Relaxed surfaces of Hf5Sn3C (P63/mcm)

Miller indices refer to the conventional cell with roughly a = 8.4 Å, c = 5.7 Å. A slab's termination, or an adsorbate's site, needn't be the most stable one. Unless it was free, the lattice is the bulk crystal's, which may come from another functional.

A (31-40) slab (12 C, 60 Hf and 36 Sn atoms), relaxed in r2SCAN:
108
Lattice="5.7717 0 0 0 30.1784 0 0 0 29.9279" pbc="T T F"
Sn 4.329 26.795 7.397
Hf 4.329 24.09 8.406
Sn 1.443 1.454 8.648
Hf 2.895 29.079 8.594
Hf 5.762 29.079 8.594
Hf 1.443 25.761 8.698
Sn 4.329 21.264 8.865
Sn 4.329 4.729 9.465
Hf 1.443 22.751 9.482
C 0.011 24.498 9.968
C 2.875 24.498 9.968
Hf 4.329 1.883 10.244
Hf 4.329 26.308 10.455
Hf 1.443 3.611 10.691
Hf 0.001 6.973 10.665
Hf 2.885 6.973 10.665
Sn 1.443 9.512 10.73
Sn 1.443 27.743 10.766
Hf 2.926 19.837 11.02
Hf 5.731 19.837 11.02
Sn 4.329 17.192 11.076
Sn 4.329 29.289 11.149
Hf 4.329 23.161 11.294
Hf 1.443 0.6 11.522
Sn 4.329 12.698 11.554
Hf 1.443 24.96 11.744
C 2.887 2.36 11.98
C 5.77 2.36 11.98
Sn 1.443 22.055 12.272
Hf 4.329 4.125 12.422
Hf 4.329 9.923 12.361
Sn 1.443 17.619 12.431
Hf 2.92 15.022 12.57
Hf 5.738 15.022 12.57
Hf 1.443 11.654 12.733
Sn 1.443 5.627 12.826
Sn 4.329 7.165 13.223
Sn 4.329 25.34 13.186
Hf 4.329 1.06 13.308
Hf 2.89 27.883 13.296
Hf 5.768 27.883 13.296
Sn 4.329 20.879 13.404
Hf 1.443 8.658 13.639
Hf 1.443 2.855 13.765
C 0.002 10.427 14.082
C 2.884 10.427 14.082
Hf 4.329 18.049 14.132
Sn 1.443 30.17 14.374
Hf 1.443 19.858 14.491
Hf 4.329 12.182 14.553
Hf 2.889 23.191 14.557
Hf 5.769 23.191 14.557
Sn 1.443 25.744 14.716
Sn 1.443 13.729 14.788
Sn 4.329 15.288 15.14
Sn 4.329 3.274 15.211
Hf 0.003 5.827 15.371
Hf 2.883 5.827 15.371
Hf 4.329 9.16 15.437
Hf 1.443 16.836 15.375
Sn 4.329 29.026 15.554
Hf 1.443 10.968 15.796
C 2.888 18.591 15.846
C 5.77 18.591 15.846
Hf 4.329 26.163 16.163
Hf 4.329 20.359 16.289
Sn 1.443 8.139 16.524
Hf 0.004 1.134 16.632
Hf 2.882 1.134 16.632
Hf 1.443 27.957 16.62
Sn 1.443 3.678 16.742
Sn 1.443 21.853 16.705
Sn 4.329 23.391 17.102
Hf 4.329 17.363 17.194
Hf 0.034 13.995 17.358
Hf 2.852 13.995 17.358
Sn 4.329 11.398 17.497
Hf 1.443 24.893 17.506
Hf 1.443 19.094 17.567
Sn 4.329 6.963 17.656
C 0.001 26.658 17.948
C 2.885 26.658 17.948
Hf 4.329 4.058 18.184
Sn 1.443 16.319 18.373
Hf 4.329 28.418 18.406
Hf 1.443 5.857 18.634
Sn 1.443 29.907 18.779
Hf 0.04 9.181 18.908
Hf 2.845 9.181 18.908
Sn 1.443 11.826 18.852
Sn 4.329 1.275 19.162
Sn 4.329 19.506 19.198
Hf 4.329 25.407 19.237
Hf 2.887 22.045 19.263
Hf 5.771 22.045 19.263
Hf 1.443 2.709 19.473
Hf 1.443 27.134 19.684
C 2.897 4.52 19.96
C 5.761 4.52 19.96
Hf 4.329 6.266 20.446
Sn 1.443 24.288 20.463
Sn 1.443 7.754 21.063
Hf 4.329 3.256 21.23
Sn 4.329 27.563 21.28
Hf 0.009 30.117 21.334
Hf 2.877 30.117 21.334
Hf 1.443 4.927 21.522
Sn 1.443 2.223 22.531

A (21-32) slab (12 C, 60 Hf and 36 Sn atoms), relaxed in r2SCAN:
108
Lattice="10.1671 0 0 3.614 17.3343 0 0 0 26.2593" pbc="T T F"
Sn 2.263 7.408 7.527
Hf 5.146 7.584 7.529
Sn 5.138 10.835 7.504
Hf 7.465 16.709 7.567
Sn 8.015 7.601 7.836
Hf 6.695 0.548 7.969
Sn 9.559 14.795 8.009
C 6.831 2.744 8.127
Hf 7.346 12.742 8.056
Sn 5.182 15.023 8.277
Hf 8.987 2.782 8.354
Hf 4.601 2.746 8.509
C 8.755 11.158 8.495
Hf 10.245 5.858 8.626
Sn 12.375 11.734 8.615
Hf 10.17 9.586 8.752
Hf 12.486 14.623 8.78
Hf 6.728 4.929 8.875
Sn 1.723 3.449 9.096
Hf 1.836 0.497 9.4
Hf 3.631 9.249 9.366
Sn 9.108 0.122 9.454
Hf 7.099 10.271 9.707
Hf 3.668 5.603 9.888
Sn 4.653 0.341 10.113
Hf 9.478 12.541 10.098
C 5.244 3.897 10.245
C 7.127 12.606 10.221
Hf 4.76 12.701 10.282
Sn 5.812 7.517 10.362
Sn 11.616 7.671 10.613
Hf 6.818 2.249 10.665
Hf 7.003 14.863 10.727
Hf 10.524 15.892 10.681
Sn 8.831 4.389 10.792
Hf 8.721 7.274 10.789
Hf 10.4 1.965 11.376
Hf 12.114 10.506 11.4
Sn 12.062 13.463 11.452
Hf 3.584 2.963 11.631
Sn 9.257 10.007 11.637
Hf 3.867 15.584 11.778
Sn 4.815 10.276 11.96
Hf 5.911 5.147 12.103
C 5.437 13.909 12.103
C 3.568 5.187 12.159
Sn 2.397 0.178 12.313
Hf 1.247 5.3 12.302
Hf 7.006 12.187 12.457
Sn 8.212 0.391 12.632
Hf 3.526 7.458 12.706
Sn 9.071 14.273 12.719
Hf 7.006 8.52 12.812
Hf 8.926 17.195 12.841
Hf 8.638 3.194 13.418
Hf 10.558 11.87 13.447
Sn 8.493 6.117 13.54
Sn 5.738 2.664 13.627
Hf 3.871 12.932 13.553
Hf 10.558 8.202 13.802
Sn 1.386 2.877 13.946
Hf 6.149 15.09 13.957
C 3.829 15.202 14.101
C 1.959 6.48 14.156
Hf 11.653 15.242 14.156
Sn 2.582 10.113 14.3
Hf 3.53 4.805 14.482
Hf 0.199 0.092 14.628
Sn 8.306 10.382 14.622
Sn 5.502 6.926 14.807
Hf 3.55 1.09 14.883
Hf 5.45 9.883 14.86
Hf 10.561 5.526 15.532
Hf 8.843 13.115 15.47
Sn 8.733 16.001 15.468
Hf 7.132 0.805 15.594
Hf 7.04 4.497 15.578
Sn 5.948 12.718 15.646
Sn 11.752 12.873 15.897
Hf 2.636 7.688 15.977
C 10.437 7.783 16.038
C 12.319 16.492 16.015
Sn 9.297 2.714 16.146
Hf 8.086 7.849 16.161
Hf 3.729 14.787 16.371
Hf 10.465 10.118 16.553
Sn 4.842 2.933 16.805
Hf 1.946 2.558 16.859
Hf 3.765 11.14 16.893
Sn 5.674 16.94 17.163
Hf 10.836 15.46 17.384
Hf 5.077 5.766 17.479
Hf 7.394 10.803 17.508
Sn 5.189 8.655 17.644
Hf 7.319 14.532 17.633
Hf 9.349 0.309 17.75
C 8.809 9.231 17.764
Hf 4.963 0.273 17.906
Sn 2.215 5.366 17.982
C 7.119 0.311 18.133
Hf 10.218 7.647 18.203
Hf 7.255 2.507 18.29
Sn 8.005 5.594 18.251
Sn 9.549 12.788 18.424
Hf 10.099 3.68 18.692
Hf 12.418 12.806 18.73
Sn 5.134 12.981 18.732
Sn 2.259 9.554 18.755

A (10-11) slab (6 C, 30 Hf and 18 Sn atoms), relaxed in r2SCAN with the first 20 atoms held:
54
Lattice="8.37 0 0 4.185 9.2658 0 0 0 27.9891" pbc="T T F"
Sn 6.678 8.584 11.459
Hf 7.453 3.252 12.015
C 8.37 5.393 12.155
Hf 9.287 7.534 12.295
Sn 1.692 2.202 12.851
Hf 4.185 9.081 12.908
Sn 3.383 6.292 13.284
Hf 6.537 6.292 13.284
Sn 5.877 1.116 13.716
Hf 4.185 3.503 13.66
Hf 9.287 5.05 14.273
C 8.37 7.19 14.413
Hf 3.268 0.066 14.552
Sn 6.678 3.999 15.109
Hf 8.37 1.612 15.165
Sn 4.987 8.089 15.541
Hf 10.203 8.089 15.541
Hf 4.185 5.3 15.918
Sn 2.493 2.913 15.974
Hf 7.453 6.847 16.53
C 8.051 1.87 7.798
Hf 11.666 9.14 7.873
Hf 9.152 3.728 8.023
Sn 5.915 7.909 8.166
Hf 4.437 5.4 8.326
Sn 3.431 2.613 8.541
Sn 10.091 6.573 8.673
Hf 6.462 2.76 8.982
Hf 8.471 9.019 9.06
Hf 0.983 1.415 9.845
C 8.379 3.579 9.986
Hf 7.448 5.781 10.073
Hf 4.111 7.284 10.547
Sn 6.659 0.416 10.661
Sn 4.972 4.525 11.052
Hf 10.208 4.547 11.072
Hf 4.162 1.712 11.36
Hf 5.141 1.868 16.674
C 8.362 9.024 16.666
Sn 10.039 5.814 17.375
Hf 8.353 3.414 17.489
Sn 7.588 0.591 17.733
Hf 2.36 0.625 17.85
Hf 4.155 7.111 18.221
Sn 5.869 4.752 18.372
Hf 9.256 8.647 18.691
Hf 3.17 3.569 18.844
C 4.2 1.597 18.911
Hf 6.09 2.198 19.665
Sn 6.663 7.618 19.741
Hf 8.489 5.307 19.801
Sn 9.155 2.452 20.281
Hf 12.386 8.982 20.428
Sn 10.883 6.57 20.629

A (11-21) slab (8 C, 40 Hf and 24 Sn atoms), relaxed in r2SCAN with the first 26 atoms held:
72
Lattice="10.1671 0 0 -0.1687 10.1657 0 0 0 27.6003" pbc="T T F"
Hf 9.765 9.929 12.05
Sn 7.787 1.758 12.165
Sn 1.629 7.815 12.165
Sn 2.043 2.077 12.489
Hf 4.915 1.551 12.687
Hf 1.47 4.94 12.687
C 8.191 8.328 12.687
Sn 4.341 4.414 12.885
Sn 8.765 4.733 13.21
Sn 4.587 8.842 13.21
Hf 6.618 6.728 13.324
Hf 9.765 7.664 14.276
Hf 7.501 9.891 14.276
Hf 6.553 3.217 14.381
Hf 3.108 6.606 14.381
C 9.83 9.994 14.381
Hf 10.063 2.158 14.486
Hf 1.991 10.097 14.486
Hf 3.043 3.094 15.438
Sn 5.074 0.98 15.553
Sn 0.896 5.09 15.553
Sn 5.32 5.409 15.877
C 1.47 1.494 16.075
Hf 8.191 4.883 16.075
Hf 4.746 8.271 16.075
Sn 7.618 7.745 16.273
Hf 6.407 0.112 7.578
C 3.332 3.388 7.562
Hf 0.006 6.408 7.578
Hf 3.488 1.203 7.83
Hf 1.145 3.508 7.83
Hf 5.558 3.459 7.895
Hf 3.366 5.614 7.895
Sn 8.378 4.29 8.366
Sn 4.15 8.448 8.366
Sn 8.545 8.688 8.616
Hf 6.434 6.542 8.829
Hf 8.378 1.45 9.26
Hf 1.31 8.401 9.26
Sn 1.111 1.129 9.413
C 4.887 4.969 9.382
Sn 5.553 1.454 9.928
Sn 1.362 5.576 9.928
Hf 3.358 3.414 10.134
Hf 9.955 3.325 10.883
Hf 3.159 10.009 10.883
Hf 6.558 4.326 10.955
Hf 4.216 6.629 10.955
C 6.555 6.665 10.994
Hf 8.909 6.807 11.113
Hf 6.658 9.021 11.113
Sn 8.066 2.007 16.642
Sn 1.872 8.098 16.642
Hf 9.892 10.057 16.709
Hf 3.024 0.835 17.644
Hf 0.784 3.037 17.644
C 3.131 3.183 17.669
Hf 5.474 3.214 17.766
Hf 3.123 5.526 17.766
Hf 9.83 6.525 17.885
Hf 6.361 9.937 17.885
Hf 6.225 6.329 18.55
Sn 8.376 4.225 19.069
C 4.784 4.864 19.119
Sn 4.086 8.445 19.069
Sn 8.455 8.597 19.414
Hf 8.436 1.339 19.521
Hf 1.199 8.457 19.521
Hf 3.37 3.426 19.844
Sn 1.127 1.146 19.892
Sn 5.336 1.25 20.043
Sn 1.162 5.356 20.043
